Relaxed structures from a DFT study of a Si vacancy near the interface of SiO2 on the polar faces of 4H-SiC

They can include metastable forms and reference structures, such as a clean host or a free molecule. Learned potentials proposed many of the starting structures, and made any amorphous part.

A periodic cell (C91H8O63Si119, charge -3, net moment 1 μB), relaxed in HSE06:
281
Lattice="11.0972 0 0 -0.4268 11.089 0 -0.8096 0.6209 25.9901" pbc="T T T"
C 4.057 4.608 0.522
C 3.149 7.649 0.642
C 4.929 1.637 0.67
C 6.031 6.841 0.679
C 8.29 9.169 0.686
C 10.867 0.104 0.798
C 7.939 1.075 0.778
C 1.885 2.38 0.793
C 10.02 3.024 0.814
C 7.013 3.903 0.806
C 0.997 5.306 0.756
C 9.348 5.903 0.754
C 0.165 8.306 0.834
C 5.302 9.828 0.807
C 2.316 10.569 0.785
Si 3.624 2.905 1.241
Si 2.783 5.863 1.168
Si 5.764 5.21 1.296
Si 4.93 8.062 1.327
Si 1.88 8.821 1.348
Si 7.062 10.295 1.273
Si 1.45 0.662 1.395
Si 6.59 2.196 1.372
Si 0.604 3.581 1.4
Si 8.716 4.302 1.405
Si 9.897 9.473 1.385
Si 4.041 11.037 1.373
Si 9.629 1.336 1.511
Si -0.22 6.608 1.459
C 2.76 5.848 3.139
C 3.622 2.899 3.18
C 5.732 5.116 3.217
C 4.881 8.078 3.234
C 1.904 8.809 3.248
C 7.032 10.317 3.218
C 1.47 0.669 3.283
C 6.588 2.156 3.264
C 0.621 3.611 3.285
C 8.738 4.352 3.28
C -0.219 6.573 3.313
C 9.998 9.522 3.287
C 4.034 11.039 3.26
C 9.601 1.383 3.356
C 7.891 7.316 3.457
Si 5.314 3.406 3.841
Si 2.346 4.133 3.816
Si 7.449 5.638 3.841
Si 4.467 6.352 3.815
Si 1.498 7.072 3.846
Si 6.631 8.54 3.804
Si 6.18 0.421 3.86
Si 3.187 1.181 3.855
Si 0.208 1.894 3.92
Si 8.3 2.635 3.889
Si 10.438 4.851 3.888
Si 9.546 7.799 3.889
Si 3.617 9.299 3.857
Si 0.605 10.021 3.876
Si 8.719 10.735 3.901
C 2.345 4.128 5.744
C 4.461 6.346 5.743
C 6.167 0.423 5.769
C 3.184 1.176 5.772
C 0.201 1.899 5.808
C 8.299 2.625 5.785
C 5.309 3.38 5.758
C 10.442 4.851 5.785
C 7.438 5.557 5.779
C 1.504 7.073 5.758
C 9.626 7.817 5.809
C 6.57 8.587 5.76
C 3.604 9.308 5.77
C 0.626 10.035 5.788
C 8.725 10.75 5.8
Si 7.869 7.326 6.277
Si 1.483 0.669 6.394
Si 9.577 1.388 6.377
Si 6.584 2.139 6.367
Si 3.614 2.895 6.377
Si 0.639 3.633 6.37
Si 8.722 4.357 6.371
Si 5.737 5.109 6.356
Si 2.773 5.849 6.372
Si -0.209 6.586 6.368
Si 4.891 8.076 6.361
Si 1.909 8.801 6.377
Si 10.018 9.527 6.398
Si 7.008 10.273 6.389
Si 4.038 11.027 6.379
C 7.864 7.334 8.219
C 1.481 0.672 8.301
C 9.58 1.394 8.266
C 6.583 2.13 8.267
C 3.614 2.888 8.293
C 0.648 3.628 8.265
C 8.738 4.355 8.268
C 5.723 5.113 8.257
C 2.76 5.842 8.288
C -0.205 6.578 8.261
C 4.883 8.066 8.277
C 1.908 8.798 8.287
C 10.015 9.542 8.299
C 7.016 10.287 8.3
C 4.035 11.023 8.294
Si 10.043 3.107 8.843
Si 6.993 3.862 8.827
Si 9.159 6.123 8.807
Si 7.876 0.92 8.907
Si 4.885 1.654 8.928
Si 1.912 2.402 8.915
Si 4.036 4.612 8.91
Si 1.055 5.347 8.903
Si 6.172 6.837 8.868
Si 3.191 7.567 8.907
Si 0.198 8.301 8.891
Si 8.295 9.041 8.883
Si 5.311 9.785 8.91
Si 2.333 10.524 8.906
Si -0.664 11.268 8.902
C 10.056 3.094 10.714
C 6.983 3.849 10.688
C 9.162 6.124 10.67
C 7.88 0.926 10.83
C 1.909 2.41 10.834
C 4.037 4.61 10.829
C 1.054 5.341 10.825
C 6.167 6.833 10.783
C 3.192 7.568 10.825
C 0.195 8.296 10.794
C 8.295 9.046 10.796
C 5.309 9.787 10.828
C 2.328 10.526 10.807
C -0.667 11.277 10.805
C 4.88 1.652 10.871
Si 8.734 4.357 11.077
Si 1.472 0.677 11.4
Si 9.588 1.427 11.444
Si 6.606 2.167 11.44
Si 0.605 3.622 11.448
Si 5.772 5.096 11.375
Si 2.764 5.844 11.445
Si -0.258 6.562 11.383
Si 7.882 7.301 11.372
Si 4.902 8.061 11.449
Si 1.897 8.8 11.408
Si 10.012 9.543 11.382
Si 7.021 10.281 11.426
Si 3.602 2.903 11.491
Si 4.022 11 11.47
C 8.74 4.339 12.806
C 1.476 0.678 13.265
C 5.818 5.083 13.265
C -0.286 6.531 13.293
C 7.9 7.269 13.277
C 1.877 8.797 13.29
C 10.015 9.558 13.26
C 7.02 10.28 13.324
C 9.582 1.453 13.432
C 6.621 2.18 13.381
C 0.563 3.626 13.411
C 2.784 5.859 13.358
C 4.918 8.056 13.402
C 4.019 10.982 13.403
C 3.581 2.922 13.465
Si 10.193 4.793 13.834
Si 7.638 5.437 13.779
Si 9.595 7.813 13.833
Si 8.356 2.883 13.863
Si 4.555 6.3 13.911
Si 1.419 7.072 13.884
Si 6.663 8.526 13.947
Si 0.616 10.045 13.874
Si 8.728 10.774 13.92
Si 6.171 0.431 13.956
Si 3.16 1.147 13.957
Si 0.223 1.873 13.985
Si 5.349 3.417 13.952
Si 2.245 4.197 14.035
Si 3.555 9.216 14.023
C 8.72 4.408 15.124
H 1.259 7.144 15.332
O 4.792 6.166 15.544
O 9.538 7.939 15.468
O 0.664 10.21 15.523
O 6.071 0.443 15.576
O 2.948 1.023 15.59
O 5.511 3.633 15.587
O 6.989 8.558 15.583
O 3.321 8.945 15.647
O 8.734 10.507 15.555
O 0.424 1.655 15.651
O 1.989 4.485 15.656
Si 8.484 8.997 16.113
Si 1.523 0.538 16.211
H 8.702 4.447 16.209
Si 5.182 4.919 16.508
Si 6.212 0.756 17.137
H 10.384 1.771 17.064
Si 2.395 5.139 17.088
O 2.438 6.754 17.081
Si 3.069 8.251 17.102
O 7.446 1.775 17.329
O 3.876 4.58 17.395
O 6.263 5.282 17.647
O 4.877 1.48 17.713
O 8.742 8.936 17.681
O 4.526 8.19 17.782
O 1.214 11.484 17.811
O 10.012 1.559 17.928
O 6.047 10.414 17.861
O 2.074 9.097 18.058
O 1.504 4.602 18.322
Si 8.604 2.155 18.391
O 8.703 3.78 18.506
Si 5.558 9.076 18.638
O 8.928 6.477 18.707
Si 8.376 7.988 18.933
Si 1.464 10.316 18.939
O 6.765 8.079 19.031
Si 4.535 2.219 19.12
O 2.977 2.617 19.249
Si 5.866 5.036 19.241
O 5.469 3.484 19.393
Si 8.687 5.069 19.49
O 0.054 10.007 19.645
Si 1.879 3.724 19.653
H 4.818 5.935 19.711
O 8.183 1.454 19.777
O 4.829 9.554 19.975
O 7.207 5.223 20.125
O 4.946 1.155 20.241
O 0.52 3.018 20.169
O 2.497 10.665 20.151
O 9.035 8.596 20.251
O 9.781 4.848 20.64
Si 4.046 10.77 20.678
Si 10.087 9.677 20.829
O 2.442 4.656 20.868
Si 8.664 1.157 21.297
Si -0.51 3.597 21.299
O 9.247 10.975 21.288
O 9.544 2.457 21.714
O 1.063 6.681 21.757
O -0.232 8.982 22.049
O 7.324 0.948 22.176
Si 1.678 5.244 22.198
O 4.513 10.699 22.206
O 0.433 4.203 22.473
Si 0.216 7.618 22.786
Si 5.625 11.519 23.097
O 9.996 6.759 23.213
O 2.548 5.475 23.516
O 5.205 1.57 23.828
O 1.171 7.924 24.036
O 8.89 4.422 24.115
O 4.118 3.698 24.238
O 3.932 8.193 24.233
O 9.71 1.977 24.33
O 5.076 6.003 24.29
O 6.662 8.251 24.296
O 2.36 10.125 24.345
O 8.726 10.326 24.303
O 6.183 10.636 24.272
O 2.627 1.583 24.39
O -0.008 11.262 24.361
Si 9.611 5.85 24.496
Si 3.711 5.183 24.65
Si 4.078 2.208 24.783
Si 2.47 8.572 24.793
Si 5.316 7.522 24.902
Si 7.315 9.652 24.928
Si 1.488 11.326 24.941
Si 9.6 11.574 24.931
Si 8.798 3.092 25.091
O -0.085 5.697 25.324
O 7.42 2.168 25.373
O 8.537 6.702 25.369
H 0.992 3.006 25.689
H 6.245 4.514 25.702
H -0.674 8.87 25.73
H 4.476 10.454 25.704

A periodic cell (C91H8O63Si119, charge -4), relaxed in HSE06:
281
Lattice="11.0972 0 0 -0.4268 11.089 0 -0.8096 0.6209 25.9901" pbc="T T T"
C 4.079 4.606 0.525
C 3.15 7.653 0.643
C 4.935 1.637 0.67
C 6.018 6.848 0.671
C 8.283 9.17 0.688
C 10.869 0.082 0.802
C 7.939 1.068 0.785
C 1.889 2.377 0.797
C 10.028 2.989 0.834
C 7.036 3.903 0.806
C 1.035 5.311 0.772
C 9.314 5.941 0.796
C 0.165 8.279 0.842
C 5.3 9.831 0.81
C 2.315 10.565 0.786
Si 3.628 2.906 1.236
Si 2.794 5.859 1.16
Si 5.791 5.21 1.287
Si 4.925 8.065 1.323
Si 1.868 8.811 1.344
Si 7.062 10.298 1.27
Si 1.447 0.659 1.391
Si 6.604 2.206 1.369
Si 0.6 3.589 1.394
Si 8.755 4.364 1.376
Si -0.256 6.559 1.448
Si 9.9 9.444 1.378
Si 4.04 11.039 1.369
Si 9.635 1.322 1.512
C 2.767 5.848 3.14
C 3.624 2.901 3.18
C 5.737 5.12 3.214
C 4.876 8.081 3.235
C 1.902 8.808 3.249
C 7.028 10.32 3.221
C 1.47 0.668 3.284
C 6.59 2.16 3.265
C 0.623 3.61 3.288
C 8.744 4.355 3.277
C -0.219 6.569 3.32
C 9.996 9.518 3.287
C 4.033 11.041 3.261
C 9.602 1.375 3.362
C 7.877 7.33 3.551
Si 3.185 1.183 3.849
Si 5.318 3.41 3.833
Si 2.346 4.135 3.809
Si 7.456 5.629 3.832
Si 4.47 6.352 3.809
Si 1.494 7.067 3.835
Si 6.616 8.555 3.815
Si 6.18 0.428 3.856
Si 0.207 1.896 3.915
Si 8.307 2.643 3.875
Si 10.437 4.852 3.879
Si 9.556 7.795 3.886
Si 3.612 9.3 3.852
Si 0.602 10.019 3.869
Si 8.719 10.732 3.899
C 2.346 4.13 5.745
C 4.464 6.348 5.745
C 6.164 0.428 5.77
C 3.183 1.178 5.773
C 0.202 1.898 5.809
C 8.3 2.624 5.782
C 5.307 3.383 5.757
C 10.443 4.85 5.789
C 7.436 5.546 5.781
C 1.506 7.073 5.758
C 9.637 7.819 5.813
C 6.554 8.603 5.771
C 3.599 9.311 5.771
C 0.625 10.037 5.789
C 8.722 10.748 5.804
Si 7.866 7.328 6.222
Si 1.482 0.669 6.388
Si 9.576 1.388 6.37
Si 6.585 2.144 6.359
Si 3.614 2.897 6.371
Si 0.638 3.634 6.364
Si 8.723 4.356 6.366
Si 5.739 5.109 6.352
Si 2.775 5.85 6.365
Si -0.206 6.585 6.363
Si 4.886 8.081 6.362
Si 1.906 8.801 6.371
Si 10.018 9.526 6.395
Si 7.003 10.279 6.39
Si 4.037 11.029 6.373
C 7.862 7.336 8.206
C 1.48 0.673 8.302
C 9.58 1.395 8.267
C 6.583 2.132 8.267
C 3.614 2.889 8.294
C 0.649 3.628 8.266
C 8.738 4.355 8.271
C 5.722 5.114 8.259
C 2.76 5.843 8.29
C -0.205 6.578 8.263
C 4.88 8.066 8.281
C 1.907 8.799 8.288
C 10.014 9.543 8.302
C 7.015 10.29 8.305
C 4.034 11.024 8.295
Si 10.043 3.109 8.839
Si 6.993 3.865 8.822
Si 9.155 6.127 8.797
Si 7.877 0.922 8.904
Si 4.885 1.655 8.923
Si 1.912 2.403 8.911
Si 4.035 4.614 8.907
Si 1.054 5.347 8.899
Si 6.175 6.839 8.858
Si 3.189 7.567 8.905
Si 0.197 8.301 8.887
Si 8.293 9.038 8.874
Si 5.31 9.786 8.906
Si 2.332 10.524 8.902
Si -0.665 11.269 8.899
C 10.056 3.094 10.715
C 6.982 3.851 10.688
C 9.161 6.126 10.667
C 7.879 0.929 10.832
C 1.91 2.41 10.835
C 4.036 4.61 10.831
C 1.053 5.342 10.826
C 6.166 6.834 10.782
C 3.19 7.568 10.828
C 0.194 8.297 10.794
C 8.294 9.047 10.794
C 5.308 9.788 10.829
C 2.327 10.526 10.808
C -0.667 11.278 10.806
C 4.88 1.653 10.873
Si 8.734 4.359 11.071
Si 1.472 0.677 11.398
Si 9.588 1.428 11.44
Si 6.606 2.169 11.436
Si 0.605 3.622 11.444
Si 5.771 5.098 11.371
Si 2.763 5.844 11.443
Si -0.26 6.562 11.377
Si 7.881 7.302 11.366
Si 4.901 8.061 11.444
Si 1.895 8.8 11.406
Si 10.011 9.543 11.378
Si 7.021 10.282 11.422
Si 3.602 2.903 11.488
Si 4.022 11 11.467
C 8.739 4.34 12.803
C 1.475 0.678 13.266
C 5.817 5.083 13.264
C -0.286 6.532 13.291
C 7.899 7.27 13.276
C 1.876 8.797 13.291
C 10.014 9.558 13.26
C 7.019 10.281 13.324
C 9.581 1.453 13.433
C 6.62 2.18 13.381
C 0.563 3.626 13.412
C 2.783 5.86 13.36
C 4.917 8.057 13.403
C 4.019 10.982 13.405
C 3.581 2.922 13.467
Si 10.192 4.793 13.83
Si 7.638 5.438 13.775
Si 9.594 7.813 13.83
Si 8.356 2.884 13.86
Si 5.348 3.418 13.95
Si 4.555 6.3 13.909
Si 1.418 7.072 13.882
Si 6.662 8.526 13.944
Si 0.614 10.045 13.873
Si 8.727 10.774 13.919
Si 6.171 0.432 13.955
Si 3.159 1.147 13.957
Si 0.223 1.873 13.985
Si 2.245 4.197 14.034
Si 3.554 9.217 14.021
C 8.718 4.409 15.122
H 1.257 7.144 15.331
O 4.792 6.166 15.544
O 9.537 7.938 15.466
O 0.662 10.209 15.524
O 6.073 0.445 15.578
O 2.946 1.021 15.592
O 5.511 3.634 15.587
O 6.988 8.557 15.582
O 3.32 8.946 15.647
O 8.733 10.506 15.555
O 0.425 1.655 15.653
O 1.989 4.485 15.658
Si 8.483 8.994 16.111
Si 1.521 0.536 16.213
H 8.7 4.447 16.207
Si 5.183 4.92 16.507
Si 6.212 0.756 17.139
H 10.38 1.774 17.059
Si 2.395 5.138 17.089
O 2.438 6.754 17.082
Si 3.069 8.251 17.102
O 7.445 1.774 17.334
O 3.877 4.581 17.396
O 6.263 5.281 17.647
O 4.875 1.48 17.713
O 8.741 8.931 17.678
O 4.528 8.188 17.779
O 1.212 11.479 17.814
O 10.011 1.556 17.924
O 6.046 10.413 17.86
O 2.076 9.095 18.06
O 1.506 4.603 18.323
Si 8.605 2.153 18.397
O 8.703 3.778 18.508
Si 5.557 9.075 18.639
O 8.927 6.474 18.709
Si 8.376 7.986 18.934
Si 1.464 10.312 18.946
O 6.763 8.076 19.027
Si 4.533 2.216 19.122
O 2.977 2.619 19.247
Si 5.868 5.033 19.242
O 5.47 3.481 19.39
Si 8.69 5.066 19.496
Si 1.879 3.727 19.66
H 4.82 5.932 19.71
O 0.056 9.999 19.65
O 8.187 1.448 19.779
O 4.825 9.552 19.972
O 7.208 5.22 20.125
O 4.945 1.151 20.239
O 0.519 3.018 20.165
O 9.031 8.599 20.248
O 2.499 10.664 20.153
O 9.787 4.845 20.64
Si 4.049 10.767 20.688
Si 10.089 9.669 20.841
O 2.443 4.659 20.87
Si 8.667 1.153 21.305
Si -0.506 3.595 21.307
O 9.253 10.974 21.285
O 9.545 2.456 21.71
O 1.055 6.672 21.762
O -0.237 8.963 22.052
O 7.322 0.944 22.169
Si 1.678 5.242 22.21
O 4.524 10.693 22.208
O 0.445 4.186 22.473
Si 0.2 7.596 22.805
Si 5.63 11.523 23.11
O 9.995 6.734 23.225
O 2.552 5.474 23.52
O 5.197 1.579 23.809
O 1.168 7.921 24.036
O 4.115 3.699 24.232
O 8.866 4.45 24.176
O 3.917 8.189 24.224
O 9.692 1.979 24.331
O 5.076 6.008 24.281
O 6.621 8.283 24.259
O 2.349 10.124 24.34
O 8.724 10.325 24.3
O 6.193 10.662 24.29
O 2.63 1.58 24.389
O -0.012 11.277 24.356
Si 9.562 5.903 24.571
Si 3.719 5.184 24.658
Si 4.079 2.211 24.786
Si 2.463 8.572 24.797
Si 5.309 7.529 24.897
Si 7.315 9.643 24.932
Si 1.482 11.327 24.944
Si 9.592 11.576 24.935
Si 8.796 3.099 25.119
O -0.099 5.72 25.345
O 8.499 6.828 25.34
O 7.416 2.162 25.381
H 0.99 3.006 25.694
H 6.258 4.515 25.702
H -0.681 8.842 25.739
H 4.475 10.455 25.707
